Relaxed structures from a DFT study of interstitial H in amorphous In-Ga oxide (In:Ga = 1:5)

They can include metastable forms and reference structures, such as a clean host or a free molecule. Learned potentials proposed many of the starting structures, and made any amorphous part.

A periodic cell (Ga60HIn12O108, charge +1), relaxed in r2SCAN:
181
Lattice="12.9808 0 0 0 12.9808 0 0 0 12.9808" pbc="T T T"
O 12.889 11.894 0.043
O 6.434 9.906 0.058
Ga 1.05 10.443 0.071
H 11.375 8.835 0.31
O 10.487 8.434 0.486
O 8.373 0.693 0.601
Ga 0.78 7.393 0.63
O 12.033 4.662 0.677
O 4.605 2.087 0.823
O 2.589 7.411 0.761
O 0.221 1.855 0.898
O 2.078 3.623 0.922
O 7.594 3.716 1.035
Ga 5.873 6.139 0.965
O 9.181 10.915 0.961
O 5.235 7.874 1.32
Ga 12.633 0.151 1.373
In 10.916 2.909 1.52
Ga 3.887 3.685 1.517
In 10.859 6.392 1.525
Ga 5.016 0.328 1.684
O 10.903 0.705 1.686
Ga 7.66 1.99 1.674
Ga 9.457 12.564 1.711
O 1.613 10.248 1.751
Ga 6.052 9.775 1.871
O 7.424 6.079 1.99
O 12.848 6.939 2.114
Ga 9.579 9.498 2.117
O 4.659 5.279 2.176
Ga 3.597 8.017 2.227
O 6.035 11.685 2.248
Ga 0.829 3.258 2.385
O 10.079 4.736 2.492
O 4.236 9.769 2.575
O 3.476 12.831 2.638
O 7.698 9.284 2.704
O 6.396 1.182 2.832
Ga 8.122 4.517 2.858
Ga 2.916 11.035 2.862
O 0.24 12.439 2.919
O 8.901 2.547 2.983
O 9.965 7.797 2.991
O 10.869 10.569 2.968
O 12.062 2.953 3.242
O 3.548 3.124 3.318
O 8.711 12.392 3.425
O 1.161 4.805 3.47
In 12.945 10.41 3.53
O 1.325 1.899 3.565
In 7.826 7.396 3.586
O 6.445 3.91 3.741
O 2.642 7.479 3.719
Ga 6.919 12.429 3.657
Ga 0.873 6.852 3.776
Ga 3.016 1.292 3.851
Ga 5.22 5.303 3.944
O 12.752 8.406 4.262
O 1.928 10.48 4.312
In 12.661 0.851 4.406
In 11.207 4.506 4.354
O 8.461 5.556 4.377
O 5.871 6.972 4.402
Ga 6.165 2.369 4.643
Ga 2.499 4.131 4.582
Ga 10.991 8.023 4.598
Ga 9.332 1.917 4.681
In 10.148 11.549 4.825
O 10.635 0.706 4.876
O 4.639 1.373 4.905
O 3.851 5.262 5.207
O 2.627 12.965 5.231
O 12.238 11.579 5.279
O 6.198 12.143 5.332
O 7.685 1.571 5.428
O 11.023 6.327 5.365
O 10.098 9.399 5.387
O 9.774 3.522 5.593
O 1.107 6.234 5.601
Ga 4.419 12.587 5.733
O 8.073 7.709 5.907
O 2.398 2.942 6.039
In 2.994 7.141 5.98
Ga 2.211 10.422 6.103
O 12.283 3.952 6.205
Ga 6.264 7.258 6.211
In 8.944 5.738 6.331
O 3.99 10.812 6.283
O 0.287 1.146 6.366
O 5.843 3.03 6.479
Ga 8.621 9.411 6.525
O 8.822 11.354 6.495
O 1.683 8.759 6.707
Ga 4.058 2.54 6.784
O 4.732 8.047 6.779
Ga 1.926 0.422 6.916
Ga 12.958 5.564 6.868
O 6.787 9.776 6.944
Ga 7.041 11.685 7.003
O 6.841 5.73 7.108
Ga 12.568 11.591 7.061
O 4.036 0.676 7.349
Ga 7.578 1.955 7.288
Ga 0.6 2.755 7.31
Ga 10.65 3.368 7.292
O 1.411 11.639 7.301
Ga 4.943 9.77 7.555
O 9.453 1.918 7.671
Ga 0.238 8.449 7.836
O 12.111 9.893 7.753
O 7.073 0.338 8.014
Ga 5.889 4.427 7.989
O 10.086 5.066 7.963
O 12.216 6.849 7.973
O 1.014 4.446 8.055
O 2.84 6.55 8.131
O 4.095 3.808 8.191
O 11.449 12.448 8.215
O 9.239 9.132 8.29
O 1.789 1.598 8.431
O 11.978 2.593 8.387
O 5.575 11.365 8.382
O 7.139 3.176 8.636
Ga 10.255 0.731 8.832
Ga 2.646 4.831 8.752
O 3.554 9.483 8.907
In 10.479 10.676 8.892
Ga 4.572 12.791 8.907
Ga 10.922 6.18 9.332
Ga 2.849 7.851 9.39
O 1.009 8.354 9.546
O 9.16 12.28 9.485
Ga 8.223 8.504 9.629
O 5.748 5.274 9.74
O 2.946 12.312 9.697
Ga 7.333 12.939 9.864
O 6.549 7.973 9.963
Ga 1.779 0.738 10.068
O 9.001 6.773 10.055
Ga 11.929 2.902 10.19
O 5.44 0.517 10.319
Ga 3.014 10.578 10.322
O 10.555 1.725 10.388
Ga 7.104 2.964 10.445
O 11.519 4.785 10.448
O 2.854 4.834 10.586
Ga 7.181 6.144 10.569
O 0.095 0.544 10.653
O 11.453 7.575 10.66
O 11.688 10.507 10.661
O 7.937 1.413 10.892
Ga 12.818 8.968 10.854
Ga 4.62 4.539 11.013
O 7.928 4.45 11.116
O 3.577 7.515 11.06
O 7.2 11.547 11.061
O 5.429 2.93 11.242
O 9.037 9.154 11.166
O 1.477 10.353 11.279
O 0.358 3.267 11.354
O 4.42 10.275 11.436
Ga 12.083 12.205 11.366
O 2.699 1.532 11.557
Ga 9.908 7.581 11.73
In 5.419 8.405 11.815
Ga 9.487 1.295 11.932
Ga 4.594 1.396 11.914
In 8.988 11.037 11.927
Ga 12.632 4.904 11.962
O 10.368 12.615 12.016
O 0.924 6.232 12.142
Ga 2.82 6.199 12.15
Ga 5.729 11.349 12.119
O 6.529 6.644 12.251
Ga 1.445 2.436 12.597
O 9.915 2.941 12.701
Ga 8.773 4.426 12.719
O 4.285 5.151 12.741
O 9.628 6.063 12.795
O 12.973 8.87 12.774
O 4.965 12.796 12.882

A periodic cell (Ga60HIn12O108, charge +1), relaxed in HSE06:
181
Lattice="12.9808 0 0 0 12.9808 0 0 0 12.9808" pbc="T T T"
O 12.882 11.898 0.033
O 6.348 9.852 0.07
Ga 1.048 10.456 0.061
H 11.4 8.812 0.32
O 10.514 8.418 0.494
O 8.367 0.701 0.618
O 12.028 4.689 0.628
Ga 0.819 7.408 0.635
O 4.615 2.07 0.794
O 2.63 7.441 0.756
O 0.145 1.838 0.863
O 2.045 3.556 0.937
O 9.194 10.909 0.961
O 7.611 3.721 1.082
Ga 5.998 6.226 1.082
Ga 12.596 0.136 1.369
Ga 3.895 3.704 1.418
In 11.021 2.903 1.461
In 10.88 6.383 1.523
O 5.307 7.881 1.549
Ga 5.025 0.328 1.684
O 10.876 0.704 1.691
Ga 7.685 1.996 1.706
O 1.591 10.302 1.746
Ga 9.436 12.56 1.72
Ga 6.055 9.753 1.903
O 7.553 6.098 2.041
O 4.784 5.234 2.12
O 12.873 6.923 2.097
Ga 9.593 9.495 2.129
Ga 3.593 8.067 2.25
O 6.056 11.675 2.253
Ga 0.864 3.285 2.426
O 10.102 4.697 2.434
O 4.204 9.823 2.551
O 7.735 9.267 2.718
O 3.495 12.859 2.654
O 6.398 1.184 2.835
Ga 8.172 4.5 2.892
Ga 2.897 11.079 2.854
O 0.192 12.461 2.929
O 8.879 2.555 3.044
O 10.017 7.787 3.002
O 10.859 10.57 2.987
O 12.078 2.992 3.236
O 3.572 3.151 3.264
O 8.703 12.39 3.437
O 1.335 1.888 3.538
O 1.231 4.829 3.454
In 12.939 10.44 3.538
In 7.912 7.401 3.642
O 2.644 7.507 3.721
Ga 6.912 12.433 3.664
Ga 3.038 1.336 3.848
O 6.519 3.948 3.833
Ga 0.882 6.861 3.762
Ga 5.245 5.303 3.919
O 12.773 8.441 4.216
In 11.074 4.489 4.342
O 1.916 10.536 4.308
In 12.646 0.898 4.385
O 8.669 5.564 4.391
O 5.974 6.928 4.409
Ga 2.557 4.152 4.556
Ga 11.041 8.016 4.606
Ga 9.312 1.876 4.711
Ga 6.194 2.377 4.668
In 10.142 11.534 4.828
O 10.637 0.694 4.872
O 4.652 1.411 4.914
O 2.646 0.028 5.235
O 3.878 5.306 5.168
O 11.227 6.307 5.345
O 12.211 11.56 5.293
O 6.184 12.148 5.336
O 10.089 9.356 5.394
O 7.675 1.532 5.461
O 9.716 3.489 5.63
O 1.108 6.269 5.572
Ga 4.417 12.612 5.744
O 2.442 2.949 5.988
In 2.969 7.163 5.969
O 8.082 7.668 5.965
Ga 2.194 10.45 6.095
O 12.217 3.929 6.172
Ga 6.252 7.263 6.215
O 0.282 1.198 6.33
O 3.969 10.834 6.278
In 8.838 5.673 6.397
O 5.873 3.01 6.518
Ga 8.623 9.391 6.544
O 8.815 11.329 6.482
Ga 12.817 5.62 6.711
O 4.718 8.066 6.728
O 1.663 8.789 6.7
Ga 4.073 2.535 6.769
Ga 1.899 0.459 6.89
O 6.779 9.76 6.914
Ga 7.038 11.673 6.994
O 6.796 5.72 7.124
Ga 12.549 11.585 7.065
Ga 7.562 1.94 7.321
Ga 0.569 2.8 7.279
Ga 10.639 3.357 7.296
O 1.388 11.676 7.274
O 4.061 0.689 7.358
Ga 4.925 9.777 7.52
O 9.441 1.914 7.702
Ga 0.235 8.452 7.838
O 12.108 9.897 7.775
O 0.986 4.501 7.927
O 10.082 5.077 7.947
O 7.086 0.313 8.043
Ga 5.871 4.41 8.025
O 12.2 6.864 7.958
O 2.857 6.582 8.096
O 4.074 3.828 8.154
O 11.42 12.445 8.205
O 9.211 9.154 8.324
O 1.776 1.619 8.402
O 11.976 2.615 8.388
O 5.576 11.352 8.357
O 7.143 3.18 8.667
Ga 2.601 4.856 8.659
Ga 10.237 0.721 8.852
O 3.548 9.478 8.895
In 10.479 10.677 8.899
Ga 4.585 12.779 8.899
Ga 10.947 6.187 9.318
Ga 2.839 7.85 9.38
O 1.003 8.352 9.546
O 9.162 12.263 9.511
Ga 8.245 8.464 9.665
O 2.942 12.321 9.667
O 5.729 5.241 9.78
Ga 7.332 12.921 9.899
Ga 1.776 0.748 10.034
O 6.569 7.93 10.001
O 8.991 6.745 10.088
Ga 11.919 2.907 10.186
O 5.441 0.449 10.344
Ga 3.008 10.591 10.296
O 10.558 1.721 10.397
O 11.536 4.794 10.431
Ga 7.081 2.965 10.474
O 2.804 4.871 10.485
O 0.098 0.524 10.62
Ga 7.141 6.118 10.634
O 11.451 7.577 10.656
O 11.685 10.507 10.663
O 7.934 1.417 10.899
Ga 12.819 8.971 10.856
Ga 4.525 4.469 10.972
O 3.568 7.509 11.05
O 7.227 11.55 11.127
O 5.372 2.879 11.18
O 7.878 4.444 11.193
O 9.032 9.131 11.203
O 0.347 3.261 11.348
O 1.489 10.355 11.276
O 4.443 10.287 11.365
Ga 12.084 12.21 11.359
O 2.672 1.515 11.553
Ga 9.922 7.562 11.742
In 5.392 8.419 11.748
Ga 9.478 1.291 11.942
Ga 4.568 1.36 11.921
Ga 12.657 4.916 11.933
In 9.029 11.025 11.929
O 10.37 12.617 12.013
O 0.934 6.245 12.149
Ga 2.809 6.184 12.122
Ga 5.726 11.333 12.136
O 6.391 6.629 12.297
Ga 1.406 2.404 12.599
O 9.911 2.928 12.717
O 4.107 4.987 12.71
Ga 8.787 4.415 12.765
O 9.611 6.066 12.816
O 0.011 8.87 12.769
O 4.933 12.76 12.896

A periodic cell (Ga60In12O108), relaxed in r2SCAN:
180
Lattice="12.9808 0 0 0 12.9808 0 0 0 12.9808" pbc="T T T"
O 6.418 9.896 0.064
Ga 1.04 10.405 0.06
O 12.839 11.828 0.072
O 8.404 0.755 0.626
Ga 0.708 7.359 0.625
O 10.179 8.406 0.592
O 4.655 2.085 0.776
O 2.135 3.627 0.827
O 2.529 7.359 0.785
O 0.384 1.716 0.891
O 12.344 4.254 0.884
O 7.653 3.766 1.045
Ga 5.936 6.176 1.003
O 9.053 10.984 0.999
O 5.198 7.879 1.3
Ga 12.672 0.107 1.382
Ga 3.916 3.703 1.439
In 10.824 2.856 1.609
In 10.685 6.605 1.621
Ga 5.009 0.342 1.657
O 10.939 0.689 1.706
Ga 7.646 2.034 1.683
Ga 9.462 12.589 1.744
O 1.581 10.277 1.758
Ga 6.035 9.8 1.88
O 7.509 6.154 1.996
Ga 9.556 9.504 2.045
O 4.732 5.273 2.144
O 12.747 6.877 2.086
Ga 0.696 3.418 2.178
Ga 3.553 8.029 2.208
O 6.012 11.716 2.247
O 10.106 4.794 2.453
O 4.206 9.786 2.548
O 3.454 12.857 2.604
O 7.649 9.314 2.735
O 6.386 1.217 2.828
Ga 8.143 4.569 2.869
O 10.817 10.621 2.948
Ga 2.886 11.057 2.856
O 8.917 2.576 2.996
O 0.26 12.498 2.982
O 9.917 7.881 3.156
O 11.988 2.938 3.324
O 3.631 3.151 3.258
O 1.143 4.863 3.39
O 1.341 2.118 3.525
In 12.907 10.446 3.524
O 8.694 12.473 3.452
In 7.817 7.443 3.649
Ga 0.836 6.838 3.742
O 2.603 7.496 3.703
Ga 6.903 12.457 3.653
Ga 2.984 1.338 3.778
O 6.484 3.945 3.764
Ga 5.177 5.277 3.942
O 12.734 8.416 4.215
In 12.649 1.021 4.345
O 1.906 10.487 4.305
In 11.134 4.546 4.366
O 8.542 5.583 4.391
O 5.87 6.934 4.417
Ga 2.433 4.053 4.47
Ga 6.147 2.388 4.63
Ga 9.323 1.917 4.706
Ga 11.002 8.061 4.696
In 10.132 11.568 4.827
O 10.638 0.72 4.895
O 4.605 1.411 4.882
O 3.771 5.236 5.147
O 2.588 0.032 5.176
O 12.2 11.526 5.287
O 6.144 12.167 5.309
O 7.662 1.579 5.424
O 11.045 6.346 5.449
O 10.126 9.435 5.492
O 9.726 3.536 5.629
O 1.038 6.257 5.586
Ga 4.368 12.618 5.697
O 8.057 7.715 5.932
O 2.372 2.959 6.018
In 2.942 7.109 5.962
Ga 2.173 10.412 6.095
O 12.236 3.959 6.203
Ga 6.236 7.271 6.222
O 0.253 1.192 6.319
O 3.944 10.839 6.274
In 8.925 5.745 6.382
O 5.826 3.048 6.472
Ga 8.585 9.437 6.534
O 8.748 11.376 6.452
Ga 4.032 2.56 6.748
O 4.681 8.045 6.747
O 1.655 8.753 6.717
Ga 12.879 5.591 6.848
Ga 1.87 0.437 6.863
O 6.727 9.767 6.877
Ga 6.983 11.691 6.975
O 6.821 5.743 7.125
Ga 12.53 11.54 7.056
O 4.021 0.693 7.317
Ga 7.564 1.955 7.284
Ga 0.584 2.781 7.285
Ga 10.631 3.37 7.314
O 1.376 11.654 7.266
Ga 4.898 9.77 7.525
O 9.438 1.908 7.675
O 12.103 9.862 7.8
Ga 0.236 8.426 7.881
O 7.04 0.343 8.008
Ga 5.872 4.426 7.995
O 0.986 4.466 8.026
O 10.077 5.062 8.022
O 12.205 6.835 8.041
O 2.83 6.553 8.134
O 4.074 3.817 8.176
O 11.42 12.417 8.201
O 9.175 9.161 8.298
O 1.759 1.588 8.397
O 11.973 2.594 8.385
O 5.561 11.356 8.355
O 7.139 3.184 8.631
Ga 2.613 4.831 8.736
Ga 10.25 0.713 8.823
O 3.549 9.463 8.908
In 10.465 10.648 8.94
Ga 4.578 12.804 8.863
Ga 10.919 6.153 9.438
Ga 2.847 7.835 9.415
O 9.144 12.281 9.471
O 1.016 8.35 9.584
O 2.958 12.301 9.638
Ga 8.226 8.489 9.666
O 5.755 5.27 9.752
Ga 7.339 12.935 9.859
Ga 1.776 0.707 10.024
O 6.546 7.966 10.005
O 8.992 6.775 10.116
Ga 11.946 2.875 10.192
O 5.449 0.501 10.292
Ga 3.015 10.584 10.31
O 10.558 1.708 10.376
Ga 7.115 2.969 10.443
O 11.531 4.736 10.55
O 0.103 0.497 10.634
O 2.834 4.825 10.567
Ga 7.19 6.136 10.593
O 11.428 7.584 10.686
O 11.702 10.499 10.662
O 7.938 1.413 10.898
Ga 12.789 8.941 10.875
Ga 4.598 4.528 10.997
O 7.943 4.442 11.137
O 3.547 7.481 11.096
O 9.1 9.208 11.12
O 7.203 11.551 11.068
O 5.427 2.923 11.203
O 0.393 3.184 11.338
O 1.486 10.433 11.274
O 4.423 10.252 11.415
Ga 12.094 12.179 11.385
O 2.739 1.491 11.493
In 5.39 8.378 11.845
Ga 9.501 1.293 11.929
Ga 4.617 1.373 11.872
Ga 9.947 7.665 11.856
In 8.98 11.038 11.967
O 10.367 12.608 12.015
Ga 12.635 4.739 12.106
Ga 5.725 11.328 12.105
O 0.868 6.127 12.2
Ga 2.772 6.145 12.177
O 6.551 6.635 12.281
Ga 1.507 2.36 12.574
O 9.98 2.927 12.701
Ga 8.86 4.418 12.703
O 4.265 5.117 12.726
O 9.902 5.935 12.73
O 0.052 8.832 12.735
O 4.958 12.776 12.861

A periodic cell (Ga60HIn12O108, charge -1), relaxed in r2SCAN:
181
Lattice="12.9808 0 0 0 12.9808 0 0 0 12.9808" pbc="T T T"
O 12.801 11.916 0.037
O 6.285 9.801 0.102
Ga 0.721 7.527 0.464
O 10.726 8.339 0.471
O 8.412 0.628 0.649
O 2.533 7.421 0.712
O 4.507 2.058 0.758
O 0.189 1.823 0.904
O 2.085 3.623 0.857
O 12.289 4.532 0.891
Ga 5.779 6.177 0.946
O 9.129 10.794 0.948
O 7.439 3.662 1.028
Ga 12.615 0.125 1.408
Ga 3.858 3.62 1.511
In 10.81 6.396 1.548
In 10.793 2.781 1.638
O 5.126 7.82 1.552
Ga 5.054 0.332 1.727
Ga 7.654 1.958 1.661
H 12.881 7.377 1.736
O 1.484 10.406 1.703
O 10.875 0.611 1.798
O 9.709 4.652 1.847
Ga 10.146 9.485 1.797
Ga 9.423 12.445 1.778
Ga 5.754 9.677 1.872
O 7.351 6.163 1.973
O 4.682 5.174 2.15
Ga 0.636 3.53 2.22
O 5.899 11.652 2.236
Ga 3.408 8 2.256
O 3.977 9.79 2.487
O 3.415 12.912 2.579
O 6.328 1.305 2.731
Ga 8.022 4.562 2.787
O 11.021 10.741 2.798
Ga 2.798 11.156 2.808
O 9.795 7.989 2.918
O 8.913 2.499 2.995
O 0.339 12.6 2.988
O 3.669 3.083 3.319
O 11.939 3.079 3.322
O 1.31 4.907 3.336
O 11.922 6.166 3.292
O 7.041 9.526 3.265
In 12.974 10.5 3.529
O 8.636 12.159 3.461
O 1.325 2.197 3.564
In 7.766 7.507 3.553
O 2.454 7.486 3.737
Ga 6.97 11.406 3.691
Ga 2.967 1.333 3.807
O 6.538 3.938 3.888
Ga 5.166 5.202 3.94
Ga 0.687 6.747 3.853
O 12.669 8.468 4.083
O 8.805 5.592 4.189
In 12.633 1.092 4.343
O 1.927 10.525 4.302
Ga 6.249 2.206 4.45
In 11.06 4.706 4.449
O 5.902 6.827 4.41
Ga 2.452 4.013 4.485
Ga 10.941 7.969 4.535
Ga 9.31 1.941 4.722
In 10.155 11.566 4.835
O 10.623 0.726 4.856
O 4.678 1.381 4.904
O 2.648 0.024 5.173
O 3.762 5.229 5.161
O 10.021 9.434 5.261
O 12.205 11.573 5.264
O 6.246 12.024 5.317
O 7.688 1.53 5.449
O 9.701 3.561 5.643
O 0.989 6.247 5.658
O 10.837 6.525 5.706
Ga 4.47 12.601 5.66
O 8.009 7.698 5.825
In 2.914 7.113 5.931
O 2.442 2.904 6.02
Ga 2.206 10.447 6.089
O 12.207 3.992 6.245
Ga 6.215 7.231 6.19
O 3.985 10.837 6.241
O 0.289 1.182 6.321
In 8.901 5.767 6.32
O 5.932 3.027 6.549
Ga 8.615 9.364 6.487
O 8.882 11.328 6.625
Ga 4.135 2.575 6.709
O 4.679 8.045 6.71
O 1.639 8.783 6.663
Ga 1.97 0.488 6.859
O 6.796 9.745 6.915
Ga 12.905 5.565 6.964
Ga 7.061 11.676 7.028
Ga 12.579 11.666 7.024
O 6.854 5.738 7.119
O 1.415 11.7 7.249
O 4.076 0.708 7.285
Ga 7.515 1.989 7.293
Ga 0.565 2.743 7.348
Ga 10.605 3.392 7.332
Ga 4.943 9.774 7.491
O 9.417 1.927 7.665
O 12.076 9.946 7.682
Ga 0.185 8.486 7.792
O 7.043 0.353 8.046
Ga 5.938 4.411 8.035
O 10.045 5.049 8.031
O 4.112 3.863 8.146
O 1.019 4.421 8.062
O 2.748 6.592 8.119
O 12.269 6.849 8.11
O 11.42 12.511 8.149
O 9.257 9.072 8.253
O 5.601 11.351 8.345
O 1.772 1.603 8.406
O 11.948 2.589 8.411
O 7.188 3.189 8.733
Ga 2.656 4.853 8.728
In 10.386 10.752 8.711
Ga 10.249 0.781 8.834
O 3.554 9.517 8.841
Ga 4.678 12.857 8.823
Ga 2.771 7.93 9.342
Ga 10.868 6.129 9.402
O 0.99 8.597 9.5
O 9.155 12.319 9.503
O 3.02 12.388 9.502
Ga 8.287 8.434 9.626
O 5.803 5.278 9.784
O 6.582 7.955 9.886
Ga 7.337 12.961 9.924
Ga 1.787 0.686 10.028
O 8.993 6.723 10.044
Ga 11.948 2.872 10.23
Ga 3.085 10.7 10.228
O 5.465 0.492 10.328
O 10.527 1.742 10.399
O 11.552 4.757 10.526
O 0.064 0.586 10.56
Ga 7.136 3.012 10.552
O 2.868 4.865 10.563
O 11.403 7.607 10.593
O 11.6 10.57 10.565
Ga 7.241 6.117 10.659
Ga 12.648 8.993 10.731
O 7.922 1.424 10.972
Ga 4.624 4.55 11.014
O 3.501 7.587 11.009
O 7.264 11.56 11.145
O 5.393 2.921 11.218
O 9.007 9.114 11.205
O 7.928 4.464 11.325
O 4.537 10.338 11.26
O 1.627 10.956 11.251
Ga 12.105 12.233 11.321
O 0.378 3.224 11.389
O 2.682 1.455 11.539
In 5.413 8.44 11.607
Ga 10.007 7.658 11.836
Ga 4.582 1.37 11.915
In 9.11 11.032 11.872
Ga 9.49 1.285 11.968
O 10.401 12.634 12.026
Ga 12.65 4.821 12.076
O 0.879 6.222 12.102
Ga 2.787 6.234 12.108
Ga 5.777 11.331 12.178
O 6.508 6.762 12.27
O 0.294 8.999 12.453
Ga 1.454 2.351 12.623
O 9.853 6.017 12.647
O 9.96 2.89 12.739
O 4.301 5.269 12.694
Ga 8.868 4.434 12.95
Ga 1.121 10.595 12.938
O 5.014 12.791 12.903

A periodic cell (Ga60HIn12O108, charge -1), relaxed in HSE06:
181
Lattice="12.9808 0 0 0 12.9808 0 0 0 12.9808" pbc="T T T"
O 12.794 11.911 0.036
O 6.254 9.795 0.104
Ga 0.717 7.513 0.457
O 10.715 8.332 0.497
O 8.412 0.63 0.652
O 2.528 7.441 0.697
O 4.51 2.048 0.753
O 0.218 1.794 0.906
O 2.094 3.607 0.857
O 12.304 4.478 0.896
O 7.456 3.662 1.036
Ga 5.776 6.188 0.953
O 9.134 10.798 0.965
Ga 12.614 0.117 1.411
Ga 3.86 3.602 1.513
In 10.794 2.787 1.643
In 10.768 6.413 1.58
O 5.115 7.814 1.585
Ga 5.05 0.326 1.724
Ga 7.662 1.962 1.665
H 12.873 7.336 1.727
O 1.462 10.43 1.709
O 10.872 0.616 1.769
Ga 10.145 9.488 1.812
Ga 9.42 12.455 1.785
O 9.71 4.651 1.851
Ga 5.738 9.673 1.878
O 7.347 6.17 1.978
O 4.698 5.15 2.135
Ga 0.64 3.529 2.216
Ga 3.389 8.011 2.249
O 5.891 11.647 2.239
O 3.956 9.797 2.468
O 3.416 12.913 2.588
O 6.33 1.302 2.719
Ga 8.018 4.567 2.787
O 11.02 10.735 2.81
Ga 2.784 11.163 2.806
O 9.779 7.996 2.933
O 8.921 2.494 2.994
O 0.301 12.605 3.007
O 3.667 3.077 3.316
O 11.934 3.074 3.327
O 1.302 4.898 3.347
O 11.923 6.146 3.276
O 7.025 9.521 3.264
In 12.961 10.505 3.544
O 8.633 12.143 3.458
O 1.326 2.196 3.556
In 7.753 7.505 3.56
O 2.437 7.492 3.726
Ga 6.964 11.399 3.688
Ga 2.966 1.338 3.811
O 6.535 3.928 3.881
Ga 5.171 5.198 3.928
Ga 0.675 6.748 3.85
O 12.648 8.465 4.063
O 8.788 5.596 4.192
In 12.627 1.119 4.335
O 1.912 10.543 4.301
Ga 6.26 2.195 4.439
O 5.913 6.81 4.417
Ga 2.461 4.013 4.479
In 11.084 4.709 4.462
Ga 10.926 7.989 4.546
Ga 9.321 1.949 4.722
O 10.625 0.724 4.835
In 10.144 11.57 4.84
O 4.689 1.388 4.909
O 3.756 5.246 5.133
O 2.657 0.037 5.176
O 10.011 9.44 5.274
O 12.18 11.543 5.281
O 6.234 12.023 5.309
O 7.7 1.544 5.447
O 9.724 3.567 5.635
O 0.986 6.27 5.658
O 10.822 6.531 5.687
Ga 4.469 12.612 5.668
O 8.002 7.707 5.835
In 2.912 7.122 5.914
O 2.468 2.904 6.006
Ga 2.199 10.456 6.085
Ga 6.214 7.224 6.191
O 3.975 10.844 6.233
O 0.291 1.216 6.301
O 12.209 4.014 6.257
In 8.903 5.781 6.306
Ga 8.605 9.378 6.496
O 5.948 3.023 6.561
O 8.854 11.334 6.59
Ga 4.152 2.573 6.701
O 4.675 8.048 6.687
O 1.636 8.792 6.658
Ga 1.954 0.5 6.843
O 6.785 9.751 6.919
Ga 12.936 5.565 6.973
Ga 12.565 11.642 7.031
Ga 7.051 11.682 7.018
O 6.863 5.737 7.116
O 1.399 11.714 7.227
O 4.078 0.715 7.288
Ga 7.518 1.988 7.295
Ga 10.603 3.411 7.336
Ga 0.558 2.746 7.36
Ga 4.936 9.781 7.471
O 9.424 1.941 7.669
O 12.078 9.935 7.708
Ga 0.192 8.482 7.793
O 7.051 0.353 8.046
O 1.049 4.42 8.047
Ga 5.958 4.408 8.037
O 10.043 5.068 8.025
O 4.13 3.876 8.128
O 2.756 6.599 8.104
O 12.276 6.844 8.104
O 11.404 12.503 8.139
O 9.24 9.112 8.269
O 5.589 11.365 8.322
O 1.76 1.593 8.399
O 11.949 2.622 8.417
O 7.195 3.186 8.74
Ga 2.682 4.862 8.712
In 10.403 10.75 8.75
Ga 10.235 0.775 8.83
O 3.556 9.518 8.833
Ga 4.673 12.86 8.823
Ga 2.78 7.932 9.329
Ga 10.876 6.126 9.409
O 0.996 8.578 9.498
O 9.148 12.316 9.486
O 3.02 12.384 9.509
Ga 8.312 8.432 9.645
O 5.822 5.271 9.793
O 6.612 7.949 9.907
Ga 7.339 12.965 9.924
Ga 1.787 0.683 10.024
O 9.008 6.725 10.064
Ga 11.935 2.88 10.235
Ga 3.098 10.695 10.227
O 5.466 0.496 10.322
O 10.541 1.724 10.398
O 11.558 4.758 10.541
O 2.886 4.88 10.543
O 0.075 0.549 10.555
Ga 7.136 3.018 10.557
O 11.412 7.607 10.595
O 11.632 10.566 10.556
Ga 7.247 6.121 10.675
Ga 12.664 8.987 10.728
O 7.932 1.431 10.963
Ga 4.631 4.555 11.015
O 3.509 7.595 10.996
O 5.392 2.922 11.22
O 9.039 9.122 11.214
O 4.57 10.334 11.222
O 7.264 11.577 11.162
O 7.927 4.466 11.339
O 1.657 10.909 11.271
Ga 12.096 12.226 11.327
O 0.372 3.204 11.391
O 2.683 1.455 11.531
In 5.418 8.44 11.591
Ga 10.028 7.655 11.848
Ga 4.58 1.368 11.912
In 9.077 11.026 11.908
Ga 9.491 1.277 11.969
O 10.38 12.612 12.003
Ga 12.664 4.799 12.093
O 0.889 6.199 12.112
Ga 2.794 6.247 12.096
Ga 5.769 11.329 12.178
O 6.496 6.771 12.277
O 0.275 8.988 12.461
Ga 1.457 2.338 12.624
O 9.959 2.878 12.748
O 4.297 5.286 12.681
O 9.859 6.02 12.667
Ga 1.104 10.582 12.944
O 5.006 12.786 12.9
Ga 8.879 4.429 12.954
